Relaxed point defects in Ag2InGaO4 (P-3m1)

Each is one defect in a periodic cell, named by the atoms that it adds and removes. Nearby atoms may have rearranged, and its site needn't be the most stable one. Unless it was free, the lattice is the bulk crystal's, which may come from another functional.

One interstitial Ag atom (Ag25Ga12In12O48, charge +1), relaxed in r2SCAN:
97
Lattice="9.3859 5.4189 0 0 10.8379 0 0 0 12.581" pbc="T T T"
In 6.255 5.422 0.001
In 4.683 8.127 -0.001
In 6.25 10.842 -0.001
In 9.379 10.834 0
In 7.822 13.547 -0.001
O 9.375 7.228 1.148
O 1.559 9.927 1.148
O 3.13 1.809 1.15
O 1.56 4.496 1.151
O 4.698 4.514 1.164
O 7.834 4.525 1.152
O -0.001 7.216 1.164
O 3.119 7.214 1.164
O 6.246 7.233 1.163
O 4.672 9.943 1.153
O 7.805 9.937 1.163
O 6.257 12.654 1.164
Ag 1.529 0.901 2.804
Ag 1.564 4.43 3.23
Ag 4.821 4.633 3.241
Ag 3.168 7.026 3.24
Ag 6.067 7.269 3.241
Ag 4.618 9.976 3.231
Ag 7.675 10.083 3.241
Ag 9.337 12.47 3.24
Ag 6.431 12.71 3.24
Ag 7.899 15.397 3.23
Ag 8.764 7.599 3.274
Ag 1.583 9.236 3.269
Ag 3.711 12.969 3.266
O 1.568 4.503 5.313
O 4.715 4.529 5.323
O 0.001 7.203 5.323
O 3.133 7.202 5.324
O 6.24 7.234 5.325
O 9.369 7.238 5.319
O 1.57 9.908 5.318
O 4.686 9.94 5.314
O 7.806 9.948 5.325
O 3.161 12.66 5.32
O 6.282 12.655 5.323
O 7.837 15.361 5.313
Ga 1.569 2.71 6.257
Ga 0.001 5.414 6.293
Ga 3.135 5.414 6.294
Ga 6.264 5.423 6.293
Ga 1.568 8.12 6.308
Ga 4.692 8.127 6.294
Ga 7.818 8.132 6.31
Ga 0.005 10.838 6.258
Ga 3.134 10.837 6.258
Ga 6.259 10.842 6.294
Ga 7.831 13.547 6.294
Ga 4.709 13.553 6.31
O 0.001 3.619 7.235
O 3.138 3.619 7.234
O 1.567 6.315 7.24
O 4.696 6.321 7.249
O 7.819 6.321 7.235
O 0.001 9.025 7.235
O 3.138 9.024 7.235
O 6.255 9.034 7.241
O 1.571 11.741 7.201
O 4.707 11.741 7.235
O 7.826 11.741 7.248
O 6.27 14.456 7.242
Ag 3.136 3.62 9.327
Ag 6.27 3.62 9.339
Ag 1.564 6.309 9.337
Ag 4.694 6.321 9.344
Ag 7.812 6.324 9.328
Ag 3.134 9.021 9.328
Ag 6.248 9.036 9.337
Ag 9.38 9.04 9.328
Ag 1.568 11.741 9.304
Ag 4.705 11.742 9.328
Ag 7.823 11.742 9.343
Ag 9.384 14.441 9.328
O 1.561 0.902 11.405
O 3.134 3.617 11.415
O 6.264 3.618 11.429
O 1.56 6.308 11.427
O 4.689 6.321 11.433
O 7.807 6.328 11.417
O 3.124 9.02 11.417
O 6.241 9.038 11.428
O 9.372 9.036 11.417
O 4.697 11.745 11.417
O 7.817 11.741 11.433
O 9.382 14.438 11.416
In 1.561 2.715 12.537
In 9.376 5.414 12.535
In 3.129 10.834 12.539
In 4.697 2.714 12.558
In 3.127 5.414 12.579
In 1.56 8.116 12.558
In 7.807 8.135 12.559

One interstitial Ga atom (Ag24Ga13In12O48, charge +3), loosely relaxed in r2SCAN:
97
Lattice="9.3859 5.4189 0 0 10.8379 0 0 0 12.581" pbc="T T T"
In 1.596 2.725 0.007
In 4.711 2.719 0.038
In 0.003 5.404 0.037
In 6.233 5.44 0.013
In 4.681 8.138 0.035
In 7.794 8.144 0.01
In 7.829 13.516 0.011
In 3.133 5.421 0.053
In 6.261 10.839 0.053
O 0.003 1.626 1.094
O 7.981 4.608 1.101
O 1.417 10.023 1.081
O 1.556 4.491 1.203
O 4.724 4.52 1.211
O 6.289 7.211 1.18
O 0.007 7.262 1.175
O 3.112 7.251 1.202
O 4.665 9.94 1.201
O 7.836 9.91 1.209
O 3.101 12.625 1.173
O 6.277 12.668 1.206
Ga 0.021 10.833 2.041
Ag 7.494 4.353 3.278
Ag 4.627 4.503 3.283
Ag 1.585 4.573 3.279
Ag 0.002 7.232 3.258
Ag 3.176 7.166 3.278
Ag 6.255 7.228 3.262
Ag 9.357 7.6 3.277
Ag 1.906 9.731 3.276
Ag 4.766 9.924 3.277
Ag 7.798 10.003 3.282
Ag 3.124 12.639 3.256
Ag 6.218 12.601 3.28
O 3.141 1.816 5.329
O 1.564 4.52 5.349
O 4.683 4.517 5.349
O 7.79 4.506 5.309
O 3.128 7.219 5.349
O 6.238 7.235 5.335
O 9.377 7.253 5.308
O 1.583 9.922 5.306
O 4.697 9.936 5.349
O 7.814 9.94 5.349
O 6.252 12.64 5.35
O 9.382 12.626 5.331
Ga 9.381 5.42 6.236
Ga 1.573 2.724 6.297
Ga 4.692 2.711 6.319
Ga 3.125 5.419 6.332
Ga 6.235 5.425 6.303
Ga 1.566 8.111 6.296
Ga 4.687 8.13 6.319
Ga 7.804 8.142 6.302
Ga 3.143 10.842 6.295
Ga 6.254 10.839 6.332
Ga 9.383 10.835 6.319
Ga 7.812 13.53 6.299
O 1.55 0.898 7.174
O 7.828 6.316 7.182
O 9.382 14.463 7.176
O 3.128 3.609 7.269
O 6.265 3.62 7.259
O 1.558 6.323 7.269
O 4.692 6.325 7.272
O 3.114 9.039 7.254
O 6.254 9.03 7.271
O 9.382 9.018 7.258
O 4.687 11.744 7.268
O 7.823 11.741 7.27
Ag 1.67 0.966 9.226
Ag 7.714 6.384 9.234
Ag 9.383 14.33 9.228
Ag 0 3.592 9.361
Ag 3.158 3.636 9.366
Ag 6.276 3.624 9.363
Ag 1.568 6.287 9.363
Ag 4.663 6.334 9.368
Ag 3.111 9.042 9.354
Ag 6.233 9.053 9.367
Ag 7.817 11.705 9.367
Ag 4.727 11.756 9.363
O 1.698 0.982 11.319
O 7.694 6.398 11.327
O 0.001 8.883 11.321
O 0.002 3.558 11.482
O 3.165 3.628 11.468
O 6.309 3.643 11.486
O 1.565 6.285 11.462
O 4.671 6.341 11.468
O 6.231 9.047 11.467
O 3.087 9.057 11.472
O 7.828 11.709 11.468
O 4.728 11.765 11.463
In 0.005 10.839 11.814
In 1.567 8.095 12.578
In 3.162 10.856 12.578

One interstitial Ga atom (Ag24Ga13In12O48, charge +1), loosely relaxed in r2SCAN:
97
Lattice="9.3859 5.4189 0 0 10.8379 0 0 0 12.581" pbc="T T T"
In 4.698 2.714 0.03
In -0.001 5.417 0.028
In 3.127 5.42 0.043
In 4.688 8.134 0.029
In 6.256 10.841 0.043
O 7.981 4.612 1.003
O 9.384 7.042 1.003
O 1.401 10.032 1.007
O 3.108 1.797 1.168
O 1.554 4.496 1.197
O 4.714 4.522 1.196
O 3.112 7.246 1.196
O 6.276 7.216 1.168
O 4.669 9.941 1.197
O 7.828 9.917 1.195
O 6.273 12.666 1.197
O 9.385 12.671 1.168
Ga 9.377 5.426 2.169
Ag 3.103 1.793 3.258
Ag 7.387 4.272 3.27
Ag 4.594 4.495 3.273
Ag 1.595 4.611 3.274
Ag 3.195 7.155 3.274
Ag 6.285 7.211 3.258
Ag 0 7.256 3.258
Ag 9.382 7.724 3.272
Ag 1.987 9.693 3.261
Ag 4.789 9.915 3.274
Ag 7.792 10.033 3.272
Ag 6.193 12.573 3.274
O 1.568 4.53 5.35
O 4.677 4.509 5.349
O 0.001 7.211 5.34
O 6.248 7.229 5.341
O 7.819 9.951 5.349
O 3.14 12.649 5.34
O 6.246 12.632 5.35
O 0.002 1.848 5.366
O 3.143 7.212 5.351
O 1.606 9.91 5.359
O 4.711 9.927 5.352
O 7.785 15.33 5.365
Ga 0.002 10.835 6.224
Ga 1.56 2.717 6.305
Ga 0.001 5.433 6.32
Ga 3.13 5.418 6.331
Ga 6.253 5.409 6.305
Ga 1.577 8.127 6.303
Ga 4.708 8.119 6.32
Ga 7.828 8.136 6.305
Ga 3.136 10.826 6.304
Ga 6.258 10.837 6.33
Ga 4.681 13.538 6.32
Ga 7.813 13.547 6.304
O 7.828 6.318 7.2
O 0.003 9.035 7.199
O 1.563 11.736 7.199
O 0.001 3.644 7.273
O 3.118 3.611 7.272
O 1.571 6.331 7.271
O 4.701 6.31 7.273
O 3.157 9.015 7.273
O 6.271 9.031 7.272
O 4.689 11.73 7.271
O 7.818 11.75 7.271
O 6.23 14.433 7.273
Ag 7.725 6.377 9.235
Ag 0.001 8.919 9.235
Ag 1.663 11.797 9.235
Ag 0.001 3.635 9.363
Ag 3.137 3.633 9.37
Ag 6.239 3.601 9.363
Ag 1.578 6.306 9.369
Ag 4.673 6.321 9.37
Ag 3.148 9.021 9.363
Ag 6.249 9.051 9.37
Ag 4.715 11.739 9.369
Ag 7.809 11.725 9.369
O 1.69 0.977 11.296
O 7.695 6.397 11.295
O 0 8.89 11.296
O 0 3.603 11.461
O 3.145 3.628 11.466
O 6.268 3.621 11.461
O 1.568 6.304 11.465
O 4.673 6.331 11.466
O 3.117 9.04 11.461
O 6.241 9.047 11.465
O 7.817 11.723 11.465
O 4.713 11.75 11.465
In 9.384 5.42 11.928
In 1.572 2.711 12.579
In 6.253 5.429 12.579
In 1.558 8.125 12.579
In 7.812 8.131 12.578
In 3.132 10.847 12.579
In 7.827 13.544 12.578

One interstitial Ga atom (Ag24Ga13In12O48, charge +2, atomic moments summing to 0.9 μB), loosely relaxed in r2SCAN:
97
Lattice="9.3859 5.4189 0 0 10.8379 0 0 0 12.581" pbc="T T T"
In 1.586 2.718 -0.001
In 4.699 2.718 0.031
In 0 5.413 0.031
In 3.128 5.42 0.043
In 6.241 5.438 0.001
In 4.686 8.136 0.029
In 7.799 8.137 0
In 6.256 10.84 0.043
In 7.828 13.532 -0.001
O -0.001 1.63 1.04
O 7.977 4.61 1.042
O 1.409 10.028 1.036
O 3.105 1.795 1.175
O 1.554 4.494 1.2
O 4.718 4.523 1.202
O 3.111 7.249 1.197
O 6.279 7.215 1.176
O 0 7.256 1.173
O 4.665 9.942 1.199
O 7.83 9.914 1.201
O 6.273 12.668 1.199
Ga 0.004 0.002 2.119
Ag 3.115 1.798 3.259
Ag 7.432 4.306 3.273
Ag 4.608 4.5 3.277
Ag 1.592 4.593 3.276
Ag 0.001 7.242 3.258
Ag 3.185 7.159 3.275
Ag 6.269 7.219 3.261
Ag 9.372 7.673 3.274
Ag 1.952 9.709 3.268
Ag 4.778 9.92 3.275
Ag 7.793 10.019 3.277
Ag 6.206 12.584 3.275
O -0.001 1.841 5.337
O 1.567 4.524 5.348
O 4.682 4.511 5.348
O 0.001 7.209 5.335
O 3.138 7.215 5.349
O 6.247 7.229 5.337
O 1.597 9.914 5.333
O 4.705 9.929 5.35
O 7.819 9.944 5.348
O 3.141 12.649 5.335
O 6.25 12.635 5.348
O 7.789 15.334 5.337
Ga 0.001 10.835 6.231
Ga 1.567 2.718 6.302
Ga 0.001 5.424 6.321
Ga 3.129 5.418 6.33
Ga 6.248 5.414 6.305
Ga 1.574 8.12 6.301
Ga 4.701 8.122 6.32
Ga 7.82 8.136 6.305
Ga 3.139 10.832 6.301
Ga 6.258 10.836 6.33
Ga 4.687 13.541 6.321
Ga 7.814 13.538 6.302
O 7.831 6.315 7.193
O 0.001 9.038 7.19
O 1.558 11.734 7.19
O 0.001 3.622 7.266
O 3.123 3.609 7.269
O 1.567 6.327 7.269
O 4.699 6.314 7.271
O 3.14 9.024 7.265
O 6.266 9.028 7.27
O 4.689 11.734 7.269
O 7.821 11.746 7.27
O 6.248 14.442 7.266
Ag 1.659 0.958 9.235
Ag 7.727 6.376 9.238
Ag 0 8.923 9.236
Ag 0.001 3.616 9.363
Ag 3.144 3.633 9.367
Ag 6.254 3.611 9.363
Ag 1.574 6.3 9.366
Ag 4.67 6.325 9.368
Ag 3.132 9.031 9.361
Ag 6.244 9.05 9.368
Ag 4.718 11.745 9.366
Ag 7.813 11.719 9.368
O 1.686 0.977 11.31
O 7.699 6.396 11.312
O -0.001 8.895 11.31
O 0 3.584 11.472
O 3.152 3.63 11.464
O 6.284 3.632 11.472
O 1.565 6.297 11.464
O 4.669 6.338 11.466
O 6.234 9.049 11.465
O 3.103 9.05 11.468
O 7.821 11.717 11.466
O 4.718 11.759 11.463
In -0.001 0.004 11.907
In 1.558 8.111 12.576
In 3.144 10.857 12.577

One interstitial In atom (Ag24Ga12In13O48, charge +3), loosely relaxed in r2SCAN:
97
Lattice="9.3859 5.4189 0 0 10.8379 0 0 0 12.581" pbc="T T T"
In 3.13 5.42 0.031
In 6.249 5.422 0.03
In 4.686 8.125 0.031
In 6.256 10.844 0.031
In 9.375 10.839 0.031
In 7.817 13.545 0.03
O 0.07 1.762 1.14
O 1.559 4.45 1.142
O 7.877 4.552 1.14
O 4.633 9.968 1.146
O 3.037 1.758 1.159
O 4.687 4.496 1.197
O 0.01 7.238 1.193
O 3.105 7.237 1.2
O 6.268 7.234 1.191
O 7.816 9.916 1.193
O 1.557 10.032 1.151
O 6.233 12.656 1.202
In 1.521 0.908 2.463
Ag 1.559 4.439 3.223
Ag 7.892 4.562 3.22
Ag 4.632 9.969 3.227
Ag 4.8 4.603 3.264
Ag 3.161 7.049 3.266
Ag 6.095 7.268 3.262
Ag 8.824 7.577 3.321
Ag 1.623 9.316 3.317
Ag 7.691 10.065 3.264
Ag 9.354 12.508 3.261
Ag 6.405 12.705 3.266
Ag 3.655 12.908 3.314
O 1.567 4.503 5.301
O 4.714 4.522 5.329
O 0.004 7.204 5.328
O 3.131 7.201 5.329
O 6.242 7.235 5.331
O 9.37 7.237 5.313
O 1.575 9.903 5.317
O 4.688 9.937 5.306
O 7.805 9.944 5.332
O 3.165 12.655 5.319
O 6.279 12.656 5.328
O 7.833 15.358 5.297
Ga 1.568 2.724 6.265
Ga 3.135 5.413 6.303
Ga 6.26 5.423 6.298
Ga 1.566 8.101 6.327
Ga 4.694 8.121 6.306
Ga 7.804 8.139 6.326
Ga 3.149 10.825 6.27
Ga 6.262 10.84 6.305
Ga 9.383 10.833 6.3
Ga 7.831 13.544 6.3
Ga 4.72 13.559 6.328
Ga 9.374 16.247 6.26
O 0.001 3.61 7.226
O 3.135 3.609 7.227
O 1.567 6.302 7.249
O 7.826 6.323 7.223
O 0.006 9.029 7.223
O 3.131 9.022 7.23
O 1.569 11.738 7.165
O 4.701 11.743 7.231
O 6.279 14.459 7.249
O 4.696 6.317 7.259
O 6.247 9.038 7.251
O 7.825 11.742 7.258
Ag 1.567 0.904 9.252
Ag 3.164 3.626 9.316
Ag 7.792 6.344 9.311
Ag 0.005 8.993 9.313
Ag 3.124 8.999 9.319
Ag 9.356 9.045 9.314
Ag 4.722 11.762 9.319
Ag 1.565 6.293 9.351
Ag 4.692 6.321 9.363
Ag 6.235 9.045 9.351
Ag 7.821 11.743 9.362
Ag 6.285 14.465 9.351
O 1.564 0.904 11.355
O 3.182 3.626 11.413
O 7.773 6.366 11.407
O 0.013 8.974 11.409
O 3.108 8.977 11.416
O 9.325 9.048 11.41
O 6.219 9.052 11.45
O 4.728 11.785 11.417
O 6.281 3.629 11.452
O 1.561 6.288 11.453
O 4.688 6.322 11.469
O 7.817 11.743 11.468
In 1.559 2.756 12.392
In 9.34 5.397 12.382
In 3.164 10.816 12.401
In 4.712 2.724 12.577
In 1.56 8.101 12.573
In 7.79 8.145 12.568

One interstitial In atom (Ag24Ga12In13O48, charge +1), loosely relaxed in r2SCAN:
97
Lattice="9.3859 5.4189 0 0 10.8379 0 0 0 12.581" pbc="T T T"
In 6.25 5.413 0
In 4.684 8.118 -0.001
In 7.815 13.537 -0.001
O 0.048 1.767 1.094
O 1.554 4.458 1.113
O 1.559 9.992 1.08
O 4.634 9.955 1.104
O 3.064 12.602 1.059
O 7.847 15.364 1.124
O 4.688 4.499 1.162
O 3.111 7.214 1.165
O 6.248 7.227 1.168
O 7.804 9.919 1.166
O 6.246 12.642 1.162
O 9.384 12.63 1.167
In 1.629 11.741 2.565
Ag 1.567 4.429 3.206
Ag 4.842 4.686 3.231
Ag 3.163 7.061 3.238
Ag 6.079 7.302 3.241
Ag 4.609 9.987 3.198
Ag 7.689 10.038 3.24
Ag 9.337 12.431 3.238
Ag 6.454 12.685 3.233
Ag 7.884 15.389 3.213
Ag 3.787 2.227 3.282
Ag 8.785 7.533 3.28
Ag 1.5 9.213 3.279
O 3.163 1.835 5.341
O 1.572 4.521 5.298
O 4.72 4.544 5.306
O 7.831 4.526 5.303
O 0.003 7.209 5.309
O 3.137 7.213 5.311
O 6.245 7.245 5.315
O 9.354 7.251 5.346
O 1.563 9.904 5.343
O 4.696 9.946 5.292
O 7.811 9.953 5.314
O 6.289 12.661 5.306
Ga 3.135 10.846 6.243
Ga 0.002 0.005 6.257
Ga 1.572 2.721 6.25
Ga 4.705 2.722 6.303
Ga 0.009 5.427 6.284
Ga 3.136 5.429 6.281
Ga 6.263 5.427 6.286
Ga 1.57 8.131 6.307
Ga 4.701 8.141 6.28
Ga 7.824 8.139 6.311
Ga 6.264 10.845 6.278
Ga 7.827 13.554 6.284
O 1.57 0.912 7.184
O 0.01 3.642 7.225
O 3.139 3.645 7.221
O 6.262 3.619 7.233
O 1.573 6.332 7.234
O 4.699 6.334 7.237
O 7.808 6.319 7.229
O 3.153 9.033 7.218
O 6.264 9.042 7.236
O 4.718 11.74 7.215
O 7.828 11.748 7.237
O 9.373 14.444 7.227
Ag 1.555 0.901 9.244
Ag 3.151 3.646 9.299
Ag 6.262 3.617 9.333
Ag 1.563 6.317 9.334
Ag 4.692 6.325 9.338
Ag 7.785 6.326 9.311
Ag 3.141 8.993 9.296
Ag 6.25 9.035 9.335
Ag 9.362 9.06 9.304
Ag 4.734 11.746 9.292
Ag 7.82 11.74 9.337
Ag 9.369 14.416 9.309
O 1.543 0.892 11.311
O 3.162 3.628 11.381
O 1.554 6.3 11.429
O 4.685 6.312 11.438
O 7.775 6.338 11.394
O 3.117 8.966 11.379
O 6.239 9.026 11.428
O 9.331 9.045 11.386
O 7.813 11.732 11.437
O 4.731 11.757 11.373
O 6.261 14.449 11.428
O 9.378 14.396 11.392
In 1.551 2.726 12.399
In 3.141 10.815 12.38
In 9.35 16.234 12.424
In 3.12 5.41 12.579
In 1.554 8.11 12.562
In 7.805 8.122 12.565
In 6.248 10.829 12.578
In 9.373 10.827 12.58
In 4.694 13.54 12.552

One interstitial In atom (Ag24Ga12In13O48, charge +2, atomic moments summing to 0.9 μB), loosely relaxed in r2SCAN:
97
Lattice="9.3859 5.4189 0 0 10.8379 0 0 0 12.581" pbc="T T T"
In 3.121 5.407 0
In 6.248 5.413 0.003
In 4.679 8.116 0.001
In 6.247 10.831 0
In 9.371 10.826 0.002
In 7.814 13.534 0.001
O 0.056 1.759 1.115
O 1.554 4.449 1.119
O 1.557 10.001 1.109
O 4.631 9.954 1.115
O 3.054 12.595 1.099
O 7.855 15.367 1.125
O 4.685 4.49 1.167
O 0.001 7.216 1.17
O 3.106 7.215 1.171
O 6.253 7.224 1.171
O 7.805 9.912 1.169
O 6.237 12.642 1.168
In 1.583 11.738 2.508
Ag 1.563 4.438 3.205
Ag 4.822 4.649 3.235
Ag 7.884 4.552 3.209
Ag 3.167 7.056 3.241
Ag 6.085 7.284 3.242
Ag 4.618 9.979 3.2
Ag 7.691 10.048 3.241
Ag 9.342 12.464 3.24
Ag 6.432 12.693 3.236
Ag 3.733 2.162 3.284
Ag 8.799 7.553 3.289
Ag 1.552 9.247 3.291
O 3.162 1.834 5.315
O 1.572 4.52 5.29
O 4.719 4.541 5.305
O 7.836 4.531 5.293
O 0.007 7.216 5.308
O 3.138 7.216 5.309
O 6.249 7.247 5.313
O 9.362 7.253 5.319
O 1.57 9.913 5.317
O 4.693 9.95 5.286
O 7.813 9.956 5.312
O 6.286 12.665 5.306
Ga 3.144 10.845 6.248
Ga 1.571 2.73 6.251
Ga 4.715 2.73 6.304
Ga 0.008 5.43 6.283
Ga 3.139 5.429 6.282
Ga 6.265 5.432 6.284
Ga 9.385 5.426 6.255
Ga 1.572 8.125 6.308
Ga 4.701 8.141 6.281
Ga 7.819 8.146 6.31
Ga 6.266 10.849 6.279
Ga 7.832 13.557 6.283
O 1.573 0.915 7.169
O 0.009 3.636 7.218
O 3.14 3.634 7.213
O 6.271 3.626 7.232
O 1.574 6.326 7.232
O 4.701 6.334 7.236
O 7.819 6.328 7.22
O 0 9.035 7.218
O 3.146 9.037 7.214
O 6.26 9.047 7.233
O 4.712 11.75 7.21
O 7.83 11.752 7.236
Ag 1.56 0.903 9.244
Ag 3.157 3.635 9.298
Ag 6.272 3.622 9.334
Ag 1.564 6.304 9.334
Ag 4.693 6.323 9.34
Ag 7.791 6.334 9.307
Ag 3.133 8.995 9.298
Ag 6.242 9.04 9.335
Ag 9.358 9.053 9.303
Ag 7.821 11.742 9.339
Ag 4.727 11.755 9.294
Ag 9.381 14.415 9.305
O 1.549 11.728 11.33
O 3.165 3.618 11.387
O 1.553 6.288 11.431
O 4.684 6.31 11.443
O 7.776 6.343 11.396
O 0 8.972 11.395
O 3.109 8.968 11.387
O 6.228 9.031 11.431
O 9.328 9.036 11.392
O 7.812 11.73 11.441
O 4.723 11.762 11.382
O 6.267 14.451 11.431
In 1.554 2.732 12.394
In 3.149 10.809 12.385
In 9.343 16.228 12.407
In 1.555 8.099 12.558
In 7.796 8.125 12.558
In 4.697 13.541 12.55

O in place of one Ag atom (Ag23Ga12In12O49, charge -1), loosely relaxed in r2SCAN:
96
Lattice="9.3859 5.4189 0 0 10.8379 0 0 0 12.581" pbc="T T T"
In 1.539 2.696 0.018
In 9.384 5.445 0.018
In 1.564 8.134 -0.001
In 4.696 8.125 0
In 7.843 8.115 0.017
In 6.261 10.835 0
O 1.562 4.527 1.143
O 4.691 4.516 1.144
O 7.81 4.51 1.143
O 3.126 7.224 1.145
O 6.246 7.218 1.141
O 9.383 7.225 1.094
O 1.573 9.929 1.141
O 4.69 9.935 1.144
O 7.821 9.946 1.142
O 3.137 12.638 1.14
O 6.256 12.645 1.144
O 9.384 12.644 1.143
Ag 3.035 1.808 3.232
Ag 1.515 4.432 3.233
Ag 4.691 4.517 3.231
Ag 7.866 4.595 3.233
Ag 3.124 7.218 3.233
Ag 6.349 7.224 3.233
Ag 4.691 9.936 3.232
Ag 7.87 9.852 3.234
Ag 1.517 10.014 3.233
Ag 9.385 12.643 3.231
Ag 6.258 12.652 3.233
O 0.004 1.815 3.825
O 0.002 1.808 5.333
O 3.134 1.811 5.34
O 1.569 4.513 5.341
O 4.694 4.518 5.332
O 0 7.222 5.333
O 3.128 7.225 5.335
O 6.254 7.229 5.341
O 1.562 9.931 5.341
O 4.692 9.936 5.333
O 7.817 9.932 5.343
O 6.26 12.645 5.335
O 7.825 15.352 5.339
Ga 1.595 2.723 6.285
Ga 0 5.412 6.278
Ga 3.13 5.422 6.282
Ga 6.261 5.422 6.278
Ga 1.565 8.126 6.282
Ga 4.688 8.13 6.281
Ga 7.791 8.142 6.287
Ga 0.001 10.804 6.286
Ga 3.126 10.84 6.278
Ga 6.256 10.841 6.282
Ga 4.699 13.549 6.281
Ga 7.821 13.545 6.282
O 1.55 0.91 7.231
O 0 3.592 7.231
O 6.259 3.616 7.244
O 1.562 6.321 7.244
O 4.694 6.322 7.244
O 7.839 6.33 7.232
O 3.128 9.033 7.244
O 4.694 11.741 7.243
O 7.824 11.741 7.244
O 3.14 3.618 7.252
O 0 9.021 7.253
O 6.247 9.036 7.253
Ag 0 3.619 9.323
Ag 3.124 3.61 9.348
Ag 6.253 3.612 9.336
Ag 1.563 6.327 9.336
Ag 4.689 6.32 9.337
Ag 7.817 6.319 9.324
Ag 0 9.037 9.349
Ag 3.133 9.029 9.336
Ag 6.26 9.03 9.349
Ag 1.57 11.738 9.324
Ag 4.698 11.738 9.336
Ag 7.822 11.746 9.336
O 0 3.636 11.39
O 3.114 3.604 11.429
O 1.565 6.332 11.416
O 4.682 6.317 11.417
O 7.799 6.308 11.392
O 0 9.047 11.43
O 3.137 9.024 11.416
O 6.269 9.023 11.43
O 1.584 11.728 11.392
O 4.703 11.736 11.416
O 7.82 11.751 11.416
O 6.248 14.444 11.416
In 4.688 2.707 12.579
In 3.122 5.415 12.579
In 6.256 5.418 12.571
In 3.127 10.837 12.569
In 9.385 10.837 12.57
In 7.82 13.553 12.579

O in place of one Ga atom (Ag24Ga11In12O49, charge +1), loosely relaxed in r2SCAN:
96
Lattice="9.3859 5.4189 0 0 10.8379 0 0 0 12.581" pbc="T T T"
In 0.012 5.423 0.023
In 3.136 5.424 0.019
In 6.264 5.426 0.022
In 4.699 8.134 0.027
In 7.834 8.132 0.032
In 6.265 10.849 0.018
O 1.575 9.945 1.114
O 3.139 12.644 1.124
O 7.855 15.358 1.132
O 0.028 1.797 1.17
O 1.58 4.506 1.167
O 4.708 4.509 1.174
O 0.016 7.244 1.151
O 3.122 7.236 1.16
O 6.27 7.23 1.185
O 7.831 9.942 1.188
O 4.69 9.955 1.158
O 6.272 12.667 1.154
Ag 3.141 1.818 3.197
Ag 3.123 7.194 3.244
Ag 9.368 7.317 3.243
Ag 1.675 9.865 3.177
Ag 4.706 9.944 3.245
Ag 9.36 12.621 3.227
Ag 6.285 12.674 3.237
Ag 7.983 15.418 3.211
Ag 1.573 4.503 3.254
Ag 4.738 4.524 3.264
Ag 6.222 7.211 3.265
Ag 7.8 9.932 3.272
O 1.863 9.734 5.183
O 3.154 1.827 5.259
O 1.548 4.491 5.339
O 7.876 4.618 5.326
O 3.12 7.153 5.329
O 6.164 7.216 5.336
O 9.309 7.401 5.278
O 4.702 9.939 5.329
O 9.322 12.593 5.301
O 6.282 12.663 5.327
O 4.733 4.528 5.357
O 7.778 9.931 5.356
O 8.926 15.856 6.019
Ga 1.568 8.122 6.208
Ga 1.518 2.62 6.286
Ga 4.668 2.704 6.262
Ga 3.07 5.395 6.302
Ga 4.642 8.142 6.3
Ga 7.788 8.084 6.33
Ga 3.082 10.829 6.253
Ga 6.215 10.79 6.302
Ga 9.372 10.764 6.295
Ga 7.786 13.342 6.395
Ga 6.104 5.517 6.46
O 3.154 3.627 7.237
O 1.5 6.314 7.236
O 4.739 11.766 7.227
O 9.327 14.295 7.202
O 6.332 14.468 7.23
O 4.554 6.327 7.316
O 3.116 9.004 7.267
O 6.197 9.045 7.27
O 9.369 9.012 7.29
O 7.801 11.651 7.302
O 1.812 11.842 7.281
O 7.453 6.501 7.396
Ag 3.146 3.629 9.323
Ag 1.536 6.329 9.325
Ag 3.133 9.02 9.333
Ag 1.653 11.779 9.3
Ag 4.719 11.756 9.312
Ag 6.288 14.451 9.325
Ag 9.381 14.461 9.27
Ag 0.008 3.597 9.363
Ag 4.626 6.332 9.393
Ag 7.709 6.378 9.391
Ag 6.225 9.031 9.354
Ag 7.825 11.697 9.382
O 1.569 0.916 11.373
O 0.002 3.62 11.444
O 3.137 3.628 11.413
O 6.266 3.628 11.411
O 1.57 6.317 11.417
O 7.826 6.334 11.447
O 0.01 9.041 11.372
O 3.149 9.033 11.41
O 6.268 9.035 11.447
O 4.715 11.747 11.4
O 7.835 11.735 11.45
O 4.7 6.329 11.462
In 1.573 8.132 12.547
In 0.022 10.848 12.541
In 3.139 10.85 12.539
In 1.574 2.706 12.564
In 4.705 13.552 12.565
In 7.838 13.555 12.558
